Relaxed surfaces of ThSi (Pnma)

Miller indices refer to the conventional cell with roughly a = 7.9 Å, b = 4.1 Å, c = 5.9 Å. A slab's termination, or an adsorbate's site, needn't be the most stable one. Unless it was free, the lattice is the bulk crystal's, which may come from another functional.

A (001) slab (12 Si and 12 Th atoms), relaxed in PBEsol:
24
Lattice="4.0768 0 0 0 7.9023 0 0 0 31.7086" pbc="T T F"
Th 3.058 5.44 7.925
Si 1.019 7.5 8.009
Th 3.058 1.38 9.256
Si 1.019 3.665 9.294
Si 3.058 4.206 10.72
Th 1.019 6.443 10.804
Si 3.058 0.309 12.185
Th 1.019 2.503 12.202
Th 3.058 5.373 13.666
Si 1.019 7.618 13.697
Th 3.058 1.432 15.14
Si 1.019 3.657 15.118
Si 3.058 4.245 16.59
Th 1.019 6.471 16.569
Si 3.058 0.284 18.012
Th 1.019 2.53 18.042
Th 3.058 5.399 19.506
Si 1.019 7.594 19.523
Th 3.058 1.459 20.904
Si 1.019 3.696 20.989
Si 3.058 4.238 22.414
Th 1.019 6.522 22.452
Si 3.058 0.403 23.699
Th 1.019 2.463 23.784

A (210) slab (16 Si and 16 Th atoms), relaxed in PBEsol:
32
Lattice="5.84 0 0 0 11.3547 0 0 0 25.1269" pbc="T T F"
Si 5.113 5.218 7.892
Si 3.647 10.896 7.892
Th 3.65 2.548 8.1
Th 5.11 8.226 8.1
Th 0.7 0.255 8.696
Si 0.703 3.292 8.717
Th 2.22 5.932 8.696
Si 2.217 8.969 8.717
Si 5.089 2.256 10.651
Si 3.671 7.933 10.651
Th 5.143 5.265 10.876
Th 3.617 10.942 10.876
Th 2.184 3.007 11.437
Th 0.736 8.685 11.437
Si 0.722 0.359 11.646
Si 2.198 6.037 11.646
Si 3.642 4.963 13.481
Si 5.118 10.64 13.481
Th 5.104 2.315 13.69
Th 3.656 7.992 13.69
Th 2.223 0.057 14.251
Th 0.697 5.734 14.251
Si 2.169 3.066 14.476
Si 0.751 8.743 14.476
Si 3.623 2.03 16.41
Th 3.62 5.067 16.431
Si 5.137 7.708 16.41
Th 5.14 10.744 16.431
Th 0.73 2.774 17.027
Th 2.19 8.451 17.027
Si 2.193 0.104 17.235
Si 0.727 5.781 17.235

A (010) slab (12 Si and 12 Th atoms), relaxed in PBEsol:
24
Lattice="5.84 0 0 0 7.9023 0 0 0 25.812" pbc="T T F"
Si 0.522 3.708 7.899
Si 2.398 7.659 7.899
Th 3.528 2.578 7.962
Th 5.232 6.529 7.962
Si 3.712 0.327 9.853
Th 0.72 1.431 9.855
Si 5.048 4.278 9.853
Th 2.2 5.382 9.855
Th 3.632 2.535 11.883
Si 0.712 3.658 11.896
Th 5.128 6.486 11.883
Si 2.208 7.609 11.896
Si 3.632 0.293 13.916
Th 0.712 1.416 13.929
Si 5.128 4.245 13.916
Th 2.208 5.368 13.929
Th 3.64 2.521 15.957
Si 0.792 3.625 15.959
Th 5.12 6.472 15.957
Si 2.128 7.576 15.959
Th 0.608 1.374 17.85
Th 2.312 5.325 17.85
Si 3.442 0.243 17.913
Si 5.318 4.194 17.913

A (102) slab (16 Si and 16 Th atoms), relaxed in PBEsol:
32
Lattice="4.0768 0 0 0 16.8491 0 0 0 25.005" pbc="T T F"
Si 1.019 14.81 7.911
Si 1.019 10.416 8.015
Th 1.019 0.924 8.238
Th 1.019 5.207 8.348
Th 3.058 8.344 8.605
Th 3.058 12.53 8.585
Si 3.058 3.081 8.961
Si 3.058 15.692 9.035
Si 1.019 3.021 10.524
Si 1.019 7.22 10.548
Th 1.019 10.368 10.974
Th 1.019 14.615 10.987
Th 3.058 0.945 11.288
Th 3.058 5.14 11.302
Si 3.058 8.263 11.722
Si 3.058 12.503 11.656
Si 1.019 12.443 13.349
Si 1.019 16.683 13.283
Th 1.019 2.956 13.703
Th 1.019 7.152 13.717
Th 3.058 10.331 14.018
Th 3.058 14.578 14.031
Si 3.058 0.877 14.457
Si 3.058 5.076 14.481
Si 1.019 5.016 16.044
Si 1.019 9.254 15.97
Th 1.019 12.416 16.42
Th 1.019 16.602 16.4
Th 3.058 2.89 16.657
Th 3.058 7.173 16.766
Si 3.058 14.53 16.99
Si 3.058 10.136 17.093

A (211) slab (16 Si and 16 Th atoms), relaxed in PBEsol:
32
Lattice="7.1222 0 0 -2.4551 10.3511 0 0 0 24.6444" pbc="T T F"
Th -0.045 0.303 7.96
Si 1.202 3.048 8.06
Si -0.128 8.759 8.412
Th 3.486 1.166 8.647
Th 3.529 4.899 8.58
Si 4.81 7.681 8.648
Si 5.947 2.984 8.904
Th 0.024 5.777 9.148
Th 2.328 8.484 10.285
Si 5.948 0.932 10.539
Si 4.797 6.537 10.885
Th 1.199 2.765 11.047
Si 2.331 5.571 11.135
Th -1.256 9.37 11.132
Si 3.581 0.834 11.592
Th 4.764 3.625 11.72
Th 0.024 6.282 12.924
Si 1.208 9.073 13.053
Th 6.045 0.537 13.513
Si 2.457 4.336 13.509
Th 3.589 7.142 13.598
Si -0.009 3.369 13.759
Si -1.159 8.975 14.105
Th 2.46 1.423 14.36
Th 4.764 4.13 15.497
Si -1.159 6.923 15.74
Si -0.022 2.226 15.996
Th 1.303 8.741 15.997
Th 1.259 5.008 16.064
Si 4.917 1.148 16.232
Si 3.587 6.859 16.584
Th 4.834 9.604 16.685
